Tetragonal SrLiIn2Sn from first principles

SrLiIn2Sn was modelled from SrAgIn2Sn (I4mm; itself a constructed crystal) by replacing Ag by Li.

The geometry is from r2SCAN (our DFT code, 500 eV cutoff) under symmetry constraints. Values from the hybrid HSE06 (our DFT code), PBEsol (our DFT code) and the machine-learned potential PET-OMat-S follow a separate relaxation.

Computing times, on virtual CPUs of a shared AMD EPYC server
Method | k-points | One run
r2SCAN (our DFT code) | 9×9×9 | 82 s on 1 CPU
r2SCAN (VASP) | 9×9×9 | not given
PBEsol (our DFT code) | 9×9×9 | 43 s on 1 CPU
TASK (VASP) | 9×9×9 | not given
r2SCAN+SOC (our DFT code) | 9×9×9 | 85 s on 2 CPUs
HSE06 (our DFT code) | 9×9×9 | 53 s on 8 CPUs
PET-OMat-S | n/a | under 1 s on 1 CPU
One run is the wall time to compute the 5-atom cell from scratch, at fixed geometry with those k-points, plus any analysis of its bands, orbitals and charges, which differs between methods.

HSE06 tends to make a metal's bands too wide and its moments too large, so a GGA is often nearer to measurement. The density of states is a broadened average over interpolated bands, and can be 20% or more from the value at the Fermi level itself.

The crystal is tetragonal (I4mm). Its primitive cell in JSON:
{"lattice_angstrom": [[0.0, -4.6134, 0.0], [-4.6134, 0.0, 0.0], [2.3067, -2.3067, -6.2598]], "species": ["Sr", "Li", "In", "In", "Sn"], "fractional": [[0.0028, 0.9972, 0.9944], [0.3894, 0.6106, 0.2211], [0.7616, 0.7384, 0.4767], [0.2616, 0.2384, 0.4767], [0.6046, 0.3954, 0.7908]]}

Method | Formation energy (eV/atom) | Volume per atom (Å³) | Bulk modulus (GPa) | Density of states within 0.4 eV of E_F (states/eV per atom)
r2SCAN | −0.492 | 26.65 | n/a | 0.19
HSE06 | −0.447 | 26.75 | n/a | 0.17
PBEsol | −0.438 | 25.75 | n/a | 0.22
PET-OMat-S | −0.398 | 27.23 | 30 | n/a

It has no band gap in r2SCAN, and the states at the Fermi level are mainly In p and Sn p. It has none in HSE06 either.

At 0 K, PET-OMat-S finds no imaginary vibration in a supercell of 40 atoms.